Relaxed crystal structures

Mn3(AsO4)(OH)4 (Pnma), relaxed in r2SCAN+U:
{"group": "Pnma", "cell": {"a": 9.503, "b": 13.116, "c": 5.372}, "sites": [["Mn", "4a", 0, 0, 0], ["Mn", "8d", 0.0232, 0.13, 0.4847], ["H", "8d", 0.1762, 0.1354, 0.0503], ["H", "8d", 0.2004, 0.5222, 0.6964], ["As", "4c", 0.3494, 0.25, 0.5242], ["O", "4c", 0.171, 0.25, 0.5527], ["O", "4c", 0.4007, 0.25, 0.2204], ["O", "8d", 0.0897, 0.6444, 0.1706], ["O", "8d", 0.0991, 0.5054, 0.6884], ["O", "8d", 0.1433, 0.0818, 0.159]]}

LaBiMn2O6 (Cc), relaxed in r2SCAN+U:
{"group": "Cc", "cell": {"a": 9.572, "b": 5.519, "c": 9.715, "beta": 108.97}, "sites": [["Bi", "4a", 0.1366, 0.2131, 0.126], ["La", "4a", 0.873, 0.7611, 0.8576], ["Mn", "4a", -0.0006, 0.251, 0.7367], ["Mn", "4a", 0.2513, 0.2538, 0.4865], ["O", "4a", 0.0888, 0.2129, 0.5669], ["O", "4a", 0.9103, 0.7633, 0.404], ["O", "4a", 0.1397, 0.4984, 0.333], ["O", "4a", 0.8487, 0.4867, 0.6331], ["O", "4a", 0.355, 0.5008, 0.1381], ["O", "4a", 0.648, 0.4982, 0.8306]]}

CaYMn2O6 (P21/m), relaxed in r2SCAN+U:
{"group": "P2_1/m", "cell": {"a": 5.472, "b": 7.471, "c": 5.292, "beta": 90.56}, "sites": [["Ca", "2e", 0.4473, 0.25, 0.9867], ["Y", "2e", 0.9402, 0.25, 0.5131], ["Mn", "2a", 0, 0, 0], ["Mn", "2d", 0.5, 0, 0.5], ["O", "2e", 0.0233, 0.25, 0.0931], ["O", "2e", 0.5275, 0.25, 0.4149], ["O", "4f", 0.198, 0.043, 0.7005], ["O", "4f", 0.2867, 0.5492, 0.2107]]}

La2YMn3O9 (Pnma), relaxed in r2SCAN+U:
{"group": "Pnma", "cell": {"a": 5.799, "b": 22.896, "c": 5.446}, "sites": [["La", "8d", 0.0548, 0.0848, 0.9893], ["Y", "4c", 0.9178, 0.25, 0.0152], ["Mn", "4b", 0, 0, 0.5], ["Mn", "8d", -0.0056, 0.1698, 0.5038], ["O", "8d", 0.4821, 0.0856, 0.0765], ["O", "4c", 0.5348, 0.25, 0.8862], ["O", "8d", 0.3051, 0.0131, 0.7221], ["O", "8d", 0.3147, 0.1551, 0.7092], ["O", "8d", 0.6734, 0.1866, 0.287]]}

Ba2La2Mn4O11 (I4/mmm), relaxed in r2SCAN+U:
{"group": "I4/mmm", "cell": {"a": 5.65, "c": 15.471}, "sites": [["Ba", "4d", 0, 0.5, 0.25], ["La", "4c", 0, 0.5, 0], ["Mn", "4e", 0, 0, 0.1198], ["Mn", "4e", 0, 0, 0.3743], ["O", "2a", 0, 0, 0], ["O", "4e", 0, 0, 0.2404], ["O", "16m", 0.2373, 0.2373, 0.3928]]}

Ba2La2Mn4O11 (Pmmm), relaxed in r2SCAN+U:
{"group": "Pmmm", "cell": {"a": 3.87, "b": 8.193, "c": 7.701}, "sites": [["Ba", "2o", 0.5, 0.2425, 0], ["La", "2p", 0.5, 0.2642, 0.5], ["Mn", "2q", 0, 0, 0.2619], ["Mn", "2r", 0, 0.5, 0.2485], ["O", "1a", 0, 0, 0], ["O", "1e", 0, 0.5, 0], ["O", "1g", 0, 0.5, 0.5], ["O", "2s", 0.5, 0, 0.3121], ["O", "2t", 0.5, 0.5, 0.2621], ["O", "4u", 0, 0.2323, 0.2859]]}
